Relaxed structures from a DFT study of CoCp adsorbed on Al/Co-terminated CoAl(110)

They can include metastable forms and reference structures, such as a clean host or a free molecule. Learned potentials proposed many of the starting structures, and made any amorphous part.

A slab (Al32C5Co33H5, net moment 3.4 μB), relaxed in rev-vdW-DF2 with the first 32 atoms held:
75
Lattice="9.8332 0 0 -3.2777 9.2708 0 0 0 22.5" pbc="T T F"
Al 0 0 6
Co 2.458 0 6
Al 4.917 0 6
Co 7.375 0 6
Co -0.819 2.318 6
Al 1.639 2.318 6
Co 4.097 2.318 6
Al 6.555 2.318 6
Al -1.639 4.635 6
Co 0.819 4.635 6
Al 3.278 4.635 6
Co 5.736 4.635 6
Co -2.458 6.953 6
Al 0 6.953 6
Co 2.458 6.953 6
Al 4.917 6.953 6
Co 0.819 1.159 8.007
Al 3.278 1.159 8.007
Co 5.736 1.159 8.007
Al 8.194 1.159 8.007
Al 0 3.477 8.007
Co 2.458 3.477 8.007
Al 4.917 3.477 8.007
Co 7.375 3.477 8.007
Co -0.819 5.794 8.007
Al 1.639 5.794 8.007
Co 4.097 5.794 8.007
Al 6.555 5.794 8.007
Al -1.639 8.112 8.007
Co 0.819 8.112 8.007
Al 3.278 8.112 8.007
Co 5.736 8.112 8.007
Al 0 0 10.026
Co 2.447 0.005 10.014
Al 4.917 0 10.013
Co -0.811 2.309 10.014
Al 1.646 2.328 9.996
Co 4.096 2.321 9.996
Al 6.558 2.316 10.019
Al -1.639 4.636 10.013
Co 0.822 4.636 9.996
Al 3.278 4.636 10.021
Co 5.733 4.635 9.997
Al 4.909 6.942 9.995
Al -0.002 6.955 10.019
Co 2.459 6.951 9.997
Co 7.367 6.962 10.013
Co 4.108 9.266 10.013
Co 5.731 1.159 11.937
Co 2.448 3.463 11.935
Co 7.374 3.481 11.937
Co -0.817 5.79 11.937
Co 4.108 5.81 11.935
Co 0.824 8.112 11.937
Co 0.83 1.173 11.983
Co 5.724 8.094 11.981
Al 3.293 1.148 12.133
Al -0.015 3.487 12.132
Al 4.913 3.48 12.134
Al 1.643 5.792 12.134
Al 6.572 5.784 12.134
Al 3.263 8.124 12.134
Al 8.164 1.18 12.215
Al -1.608 8.09 12.213
Co 6.548 9.263 13.745
H 8.146 1.588 15.444
H 0.975 2.098 15.427
C 8.941 0.845 15.459
C 0.512 1.115 15.454
H 6.987 7.024 15.489
C 6.78 8.092 15.49
H 4.535 8.171 15.474
C 5.487 8.697 15.48
H -0.997 8.997 15.462
C -2.076 9.134 15.473

A slab (Al32C5Co33H5, net moment 3.4 μB), relaxed in rev-vdW-DF2 with the first 32 atoms held:
75
Lattice="9.8332 0 0 -3.2777 9.2708 0 0 0 22.5" pbc="T T F"
Al 0 0 6
Co 2.458 0 6
Al 4.917 0 6
Co 7.375 0 6
Co -0.819 2.318 6
Al 1.639 2.318 6
Co 4.097 2.318 6
Al 6.555 2.318 6
Al -1.639 4.635 6
Co 0.819 4.635 6
Al 3.278 4.635 6
Co 5.736 4.635 6
Co -2.458 6.953 6
Al 0 6.953 6
Co 2.458 6.953 6
Al 4.917 6.953 6
Co 0.819 1.159 8.007
Al 3.278 1.159 8.007
Co 5.736 1.159 8.007
Al 8.194 1.159 8.007
Al 0 3.477 8.007
Co 2.458 3.477 8.007
Al 4.917 3.477 8.007
Co 7.375 3.477 8.007
Co -0.819 5.794 8.007
Al 1.639 5.794 8.007
Co 4.097 5.794 8.007
Al 6.555 5.794 8.007
Al -1.639 8.112 8.007
Co 0.819 8.112 8.007
Al 3.278 8.112 8.007
Co 5.736 8.112 8.007
Co 7.367 0.009 10.014
Al 9.831 0.001 10.019
Al 1.639 2.317 10.013
Co 4.108 2.313 10.014
Al 6.555 2.318 10.026
Co 9.003 2.322 10.013
Al -1.631 4.647 9.994
Co 0.819 4.638 9.997
Al 3.28 4.634 10.019
Co 5.744 4.627 10.013
Co -2.456 6.953 9.997
Al 0 6.953 10.021
Co 2.455 6.953 9.997
Al 4.916 6.953 10.013
Co -0.819 9.268 9.996
Al 1.632 9.261 9.997
Co 0.824 1.158 11.937
Co 2.454 3.476 11.937
Co -0.83 5.779 11.935
Co 4.095 5.798 11.937
Co 0.829 8.126 11.935
Co 5.737 8.107 11.937
Co 5.727 1.146 11.984
Co 7.388 3.495 11.98
Al 3.263 1.169 12.133
Al 0.015 3.464 12.134
Al 1.634 5.796 12.134
Al 6.539 5.804 12.134
Al -1.636 8.108 12.134
Al 3.293 8.102 12.132
Al 8.226 1.137 12.214
Al 4.886 3.498 12.214
Co 6.567 2.331 13.745
H 5.335 0.354 15.419
H 8.038 0.541 15.444
C 5.912 1.275 15.449
C 7.338 1.374 15.46
C 5.378 2.601 15.469
C 7.684 2.761 15.486
H 4.324 2.867 15.457
H 8.693 3.167 15.483
C 6.474 3.518 15.491
H 6.398 4.603 15.492

A slab (Al32C5Co33H5, net moment 1.8 μB), relaxed in rev-vdW-DF2 with the first 32 atoms held:
75
Lattice="9.8332 0 0 -3.2777 9.2708 0 0 0 22.5" pbc="T T F"
Al 0 0 6
Co 2.458 0 6
Al 4.917 0 6
Co 7.375 0 6
Co -0.819 2.318 6
Al 1.639 2.318 6
Co 4.097 2.318 6
Al 6.555 2.318 6
Al -1.639 4.635 6
Co 0.819 4.635 6
Al 3.278 4.635 6
Co 5.736 4.635 6
Co -2.458 6.953 6
Al 0 6.953 6
Co 2.458 6.953 6
Al 4.917 6.953 6
Co 0.819 1.159 8.007
Al 3.278 1.159 8.007
Co 5.736 1.159 8.007
Al 8.194 1.159 8.007
Al 0 3.477 8.007
Co 2.458 3.477 8.007
Al 4.917 3.477 8.007
Co 7.375 3.477 8.007
Co -0.819 5.794 8.007
Al 1.639 5.794 8.007
Co 4.097 5.794 8.007
Al 6.555 5.794 8.007
Al -1.639 8.112 8.007
Co 0.819 8.112 8.007
Al 3.278 8.112 8.007
Co 5.736 8.112 8.007
Al 0.008 0 10.019
Al 4.918 0 10.035
Co 7.381 0.01 9.992
Co -0.816 2.315 9.99
Al 1.642 2.31 10.02
Co 4.095 2.322 10.001
Al 6.558 2.33 10.003
Co 0.811 4.626 9.99
Al 3.274 4.637 10.034
Co 5.721 4.646 9.993
Al 8.183 4.629 10.002
Co 2.465 6.949 10
Al 0 6.953 10.034
Al 4.914 6.956 10.034
Co 7.37 6.954 10
Co -0.804 9.26 10.015
Co 5.741 1.24 11.93
Co 7.354 3.492 11.936
Co -0.897 5.762 11.929
Co 5.763 8.132 11.949
Co 0.83 1.151 11.95
Co 2.449 3.447 11.951
Co 4.048 5.83 12.039
Co 0.858 8.088 11.995
Al 3.291 1.146 12.137
Al 8.21 1.195 12.129
Al -0.029 3.449 12.13
Al 4.907 3.514 12.126
Al 1.506 5.719 12.072
Al 6.516 5.792 12.125
Al -1.62 8.104 12.139
Al 3.307 8.257 12.086
Co 2.785 6.703 13.739
H 0.552 5.902 15.332
H 1.241 8.519 15.327
H 2.827 4.436 15.436
C 2.768 5.522 15.438
C 1.564 6.296 15.379
C 1.927 7.678 15.385
C 3.352 7.763 15.428
H 3.937 8.679 15.43
H 4.927 6.152 15.502
C 3.876 6.426 15.461
